Relaxed structures: Fm-3m Rb2Se(111) on Cmcm Ta3N5(110)

2 cells of Rb2Se(111) on 1 of Ta3N5(110), with [10-1] along [1-10]; the film is strained by +4.9% and −3.1% in the plane and −0.7% along its normal. The learned potential PET-MAD placed the film on the substrate, for up to three pairs of terminations. DFT then relaxed up to 6 Å on each side of the interface, with the rest of the substrate held and the rest of the film rigid, and the same atoms of each slab alone.

The interface (70 N, 16 Rb, 8 Se and 42 Ta atoms), relaxed in r2SCAN+rVV10:
136
Lattice="5.4743 0 0 0 10.272 0 0 0 56" pbc="T T F"
N 0.017 5.902 7.04
N 0.022 9.509 7.042
N 0.725 2.568 7.344
Ta 0.86 7.705 7.576
Ta 1.366 0.642 7.761
Ta 1.364 4.5 7.761
N 2.422 6.398 7.883
N 2.427 9.009 7.879
N 3.302 1.212 8.243
N 3.303 3.927 8.238
Ta 4.069 5.758 8.519
Ta 4.071 9.65 8.521
Ta 4.644 2.568 8.796
N 5.16 7.705 9.067
N 0.367 0.751 9.329
N 0.366 4.384 9.328
N 3.914 5.898 10.634
N 3.913 9.512 10.634
N 4.569 2.568 10.89
Ta 4.955 7.702 11.093
Ta 0.092 0.607 11.321
Ta 0.092 4.526 11.321
N 0.919 6.36 11.674
N 0.922 9.046 11.675
N 1.83 1.224 11.941
N 1.83 3.912 11.941
Ta 2.659 5.753 12.255
Ta 2.659 9.655 12.255
Ta 3.265 2.568 12.485
N 3.649 7.704 12.63
N 4.333 0.757 12.888
N 4.333 4.379 12.888
N 2.53 5.893 14.277
N 2.53 9.515 14.277
N 3.214 2.568 14.536
Ta 3.597 7.704 14.681
Ta 4.203 0.617 14.91
Ta 4.203 4.519 14.91
N 5.033 6.36 15.224
N 5.033 9.048 15.224
N 0.459 1.224 15.565
N 0.459 3.912 15.565
Ta 1.289 5.753 15.879
Ta 1.289 9.655 15.879
Ta 1.895 2.568 16.108
N 2.278 7.704 16.253
N 2.962 0.757 16.512
N 2.962 4.379 16.512
N 1.159 5.893 17.901
N 1.159 9.515 17.901
N 1.843 2.568 18.159
Ta 2.226 7.704 18.305
Ta 2.832 0.617 18.534
Ta 2.832 4.519 18.534
N 3.662 6.36 18.848
N 3.662 9.048 18.848
N 4.563 1.224 19.188
N 4.563 3.912 19.188
Ta 5.392 5.753 19.502
Ta 5.392 9.655 19.502
Ta 0.524 2.568 19.731
N 0.907 7.704 19.876
N 1.591 0.757 20.135
N 1.591 4.379 20.135
N 5.263 5.893 21.524
N 5.263 9.515 21.524
N 0.472 2.568 21.783
Ta 0.856 7.704 21.928
Ta 1.462 0.617 22.157
Ta 1.462 4.519 22.157
N 2.291 6.36 22.471
N 2.291 9.048 22.471
N 3.192 1.224 22.812
N 3.192 3.912 22.812
Ta 4.021 5.753 23.126
Ta 4.021 9.655 23.126
Ta 4.627 2.568 23.355
N 5.011 7.704 23.5
N 0.221 0.757 23.759
N 0.221 4.379 23.759
N 3.892 5.893 25.147
N 3.892 9.515 25.147
N 4.576 2.568 25.406
Ta 4.959 7.704 25.551
Ta 0.091 0.617 25.78
Ta 0.091 4.519 25.78
N 0.922 6.356 26.051
N 0.924 9.049 26.062
N 1.825 1.23 26.413
N 1.824 3.899 26.402
Ta 2.644 5.714 26.676
Ta 2.647 9.684 26.697
Ta 3.284 2.563 27.029
N 3.654 7.707 27.136
N 4.331 0.778 27.422
N 4.323 4.356 27.416
N 2.406 5.867 28.652
N 2.406 9.541 28.692
N 3.083 2.563 29.091
Ta 3.616 7.706 29.176
Ta 4.167 0.644 29.518
Ta 4.156 4.483 29.504
N 4.925 6.328 29.739
N 4.956 9.068 29.725
N 0.359 3.862 30.187
Ta 1.371 5.771 30.18
N 0.333 1.231 30.329
Ta 1.403 9.594 30.257
N 2.09 7.68 30.647
Ta 1.885 2.588 30.738
N 2.785 0.665 31.003
N 2.763 4.488 30.98
Rb 4.734 0.774 33.055
Rb 2.626 6.423 33.223
Se 1.977 2.697 33.545
Se 5.282 7.894 34.242
Rb 4.94 4.457 34.855
Rb 2.365 9.679 35.148
Rb 2.237 2.651 37.432
Rb 4.974 7.787 37.432
Se 4.973 4.399 38.569
Se 2.236 9.534 38.569
Rb 4.971 1.013 39.708
Rb 2.233 6.149 39.708
Rb 4.974 4.363 42.015
Rb 2.237 9.499 42.015
Se 4.973 0.975 43.152
Se 2.236 6.111 43.152
Rb 2.233 2.725 44.291
Rb 4.971 7.861 44.291
Rb 4.974 0.891 46.583
Rb 2.237 6.027 46.583
Se 2.234 2.641 47.777
Se 4.971 7.777 47.777
Rb 4.97 4.347 48.943
Rb 2.232 9.483 48.943

The strained slab of Fm-3m Rb2Se(111) alone (16 Rb and 8 Se atoms), relaxed in r2SCAN+rVV10:
24
Lattice="5.4743 0 0 0 10.272 0 0 0 30.24" pbc="T T F"
Rb 4.976 1.04 7.034
Rb 2.239 6.176 7.034
Se 2.234 2.74 8.208
Se 4.971 7.877 8.208
Rb 4.976 4.486 9.4
Rb 2.239 9.622 9.4
Rb 2.25 2.643 11.695
Rb 4.987 7.779 11.695
Se 4.986 4.39 12.833
Se 2.248 9.526 12.833
Rb 4.983 1.004 13.972
Rb 2.246 6.14 13.972
Rb 4.987 4.355 16.278
Rb 2.25 9.491 16.278
Se 4.986 0.966 17.415
Se 2.248 6.102 17.415
Rb 2.246 2.716 18.555
Rb 4.983 7.852 18.555
Rb 4.987 0.882 20.846
Rb 2.25 6.018 20.846
Se 2.247 2.632 22.04
Se 4.984 7.768 22.04
Rb 4.982 4.339 23.206
Rb 2.245 9.475 23.206
